Relaxed surfaces of Ba3In2O5FCl (I4mm)

Miller indices refer to the conventional cell with roughly a = 4.2 Å, c = 24.5 Å. A slab's termination, or an adsorbate's site, needn't be the most stable one. Unless it was free, the lattice is the bulk crystal's, which may come from another functional.

A (001) slab (3 Ba, 1 Cl, 1 F, 2 In and 5 O atoms), relaxed in r2SCAN with the first 5 atoms held:
12
Lattice="4.2098 0 0 0 4.2098 0 0 0 25.6512" pbc="T T F"
O 2.105 0 10.846
O 0 2.105 10.846
In 0 0 11.247
O 0 0 13.302
Ba 2.105 2.105 13.423
Cl 0 0 8.022
Ba 2.105 2.105 9.158
In 0 0 15.404
O 2.105 0 15.689
O 0 2.105 15.689
Ba 2.105 2.105 17.319
F 0 0 17.85

A (110) slab (12 Ba, 4 Cl, 4 F, 8 In and 20 O atoms), relaxed in r2SCAN with the first 20 atoms held:
48
Lattice="5.9535 0 0 -2.9768 12.6363 0 0 0 27.707" pbc="T T F"
O 0 0.046 12.365
Ba 2.977 0.167 12.365
In 0 2.166 12.365
Ba 2.977 4.071 12.365
F 0 4.495 12.365
Cl 2.977 7.28 12.365
Ba 0 8.612 12.365
In 2.977 10.627 12.365
O 1.488 2.341 13.854
O 4.465 2.341 13.854
O -1.488 10.226 13.854
O 1.488 10.226 13.854
O 2.977 0.046 15.342
Ba 0 0.167 15.342
In 2.977 2.166 15.342
Ba 0 4.071 15.342
F 2.977 4.495 15.342
Cl 0 7.28 15.342
Ba 2.977 8.612 15.342
In 0 10.627 15.342
O 1.814 10.563 8.224
O 1.243 2.286 8.253
Cl -0.003 7.406 9.244
Ba 2.941 8.638 9.213
Ba 0.089 0.173 9.335
In 2.87 2.17 9.44
Ba 0.183 4.182 9.455
In 0.258 10.705 9.483
F 2.953 4.505 9.646
O 3.009 0.088 9.715
O 4.639 2.357 10.563
O -1.474 10.265 10.597
O 1.556 10.033 11.017
O 1.621 2.355 11.108
O 4.598 2.355 16.599
O -1.421 10.033 16.69
O 1.662 2.357 17.144
O 1.503 10.265 17.11
O 0.032 0.088 17.992
F -0.024 4.505 18.061
In 3.235 10.705 18.224
In -0.107 2.17 18.267
Ba 3.16 4.182 18.252
Ba 3.066 0.173 18.372
Cl 2.974 7.406 18.463
Ba -0.035 8.638 18.494
O 4.22 2.286 19.454
O -1.163 10.563 19.483

A (103) slab (18 Ba, 6 Cl, 6 F, 12 In and 30 O atoms), relaxed in r2SCAN with the first 28 atoms held:
72
Lattice="8.4196 0 0 -2.1049 14.1262 0 0 0 27.1492" pbc="T T F"
F 2.105 3.08 11.718
F 6.315 3.08 11.718
Ba 2.105 12.394 11.666
Ba 6.315 12.394 11.666
O 2.105 9.148 12.397
O 6.315 9.148 12.397
O 2.105 0.212 12.638
O 6.315 0.212 12.638
In 0 9.506 12.576
In 4.21 9.506 12.576
Ba 0 1.76 13.411
Ba 4.21 1.76 13.411
O 0 11.345 13.495
O 4.21 11.345 13.495
Ba 2.105 6.763 13.558
Ba 6.315 6.763 13.558
O 0 8.207 14.28
O 4.21 8.207 14.28
In 0 13.241 14.442
In 4.21 13.241 14.442
O 2.105 13.398 14.52
O 6.315 13.398 14.52
Cl 0 4.631 14.846
Cl 4.21 4.631 14.846
Ba 2.105 10.512 15.432
Ba 6.315 10.512 15.432
F 2.105 1.198 15.483
F 6.315 1.198 15.483
Ba 0.06 0.437 8.23
O 6.31 10.88 8.402
O 2.107 10.924 8.596
O 6.558 2.04 8.877
O 1.825 2.195 8.879
F 6.334 5.26 8.946
In -0.022 11.314 8.913
In 4.23 11.283 8.899
Ba 4.426 3.396 9.403
Ba 6.298 8.392 9.8
Ba 2.104 8.584 9.838
O 4.421 13.048 9.833
O -0.219 13.123 9.772
Ba -0.137 3.689 9.91
O 4.243 9.845 10.409
O -0.042 9.873 10.407
In 6.293 0.918 10.644
In 2.14 1.05 10.642
O 0.003 1.032 10.819
O 4.22 1.133 10.795
Cl 4.06 6.397 10.949
Cl 0.081 6.585 11.095
O 6.324 7.182 16.107
O 2.096 7.414 16.104
In 4.254 7.602 16.341
In -0.047 7.64 16.368
O 0.065 12.432 16.354
O 4.132 12.668 16.537
O 4.152 9.596 16.949
Ba 0.082 0.012 17.198
Ba 4.138 0.073 17.157
O 0.135 9.59 17.172
Ba 2.099 4.817 17.368
Ba 6.319 5.28 17.982
O 0.239 6.51 18.107
O 3.971 6.523 18.101
In 4.237 11.287 18.097
In 0.012 11.414 18.165
O 6.277 11.613 18.254
Cl -0.088 2.839 18.449
Cl 4.295 2.861 18.457
O 2.189 11.171 18.531
Ba 2.093 8.314 18.723
F 0.104 13.41 18.889

A (101) slab (9 Ba, 3 Cl, 3 F, 6 In and 15 O atoms), relaxed in r2SCAN with the first 12 atoms held:
36
Lattice="4.2098 0 0 -2.1049 12.8104 0 0 0 27.7736" pbc="T T F"
O 2.105 9.396 12.053
In 0 9.791 12.118
O 0 11.819 12.456
In 2.105 1.099 12.804
O 0 1.272 12.833
F 2.105 3.397 13.187
Ba 2.105 7.457 13.864
O 0 9.05 14.129
Ba 2.105 11.592 14.552
O 2.105 0.926 14.909
Ba 0 2.632 15.194
Cl 0 5.798 15.721
O 2.105 10.047 7.903
In 0 10.595 8.115
In 2.105 1.835 8.694
O 0 1.966 8.699
O 0 12.517 8.661
F 2.105 3.994 9.335
Ba 2.105 8.126 9.684
O 0 9.535 9.947
Ba 2.105 12.459 10.413
O 2.105 1.617 10.784
Ba 0 3.399 10.987
Cl 0 6.543 11.569
O 2.105 8.708 16.261
In 0 9.016 16.265
O 0 11.088 16.569
In 2.105 0.366 16.957
O 0 0.463 16.959
F 2.105 2.627 17.336
Ba 2.105 6.87 18.238
O 0 8.563 18.343
Ba 2.105 10.774 18.363
O 2.105 0.206 19.099
Ba 0 1.811 19.197
Cl 0 4.921 19.666
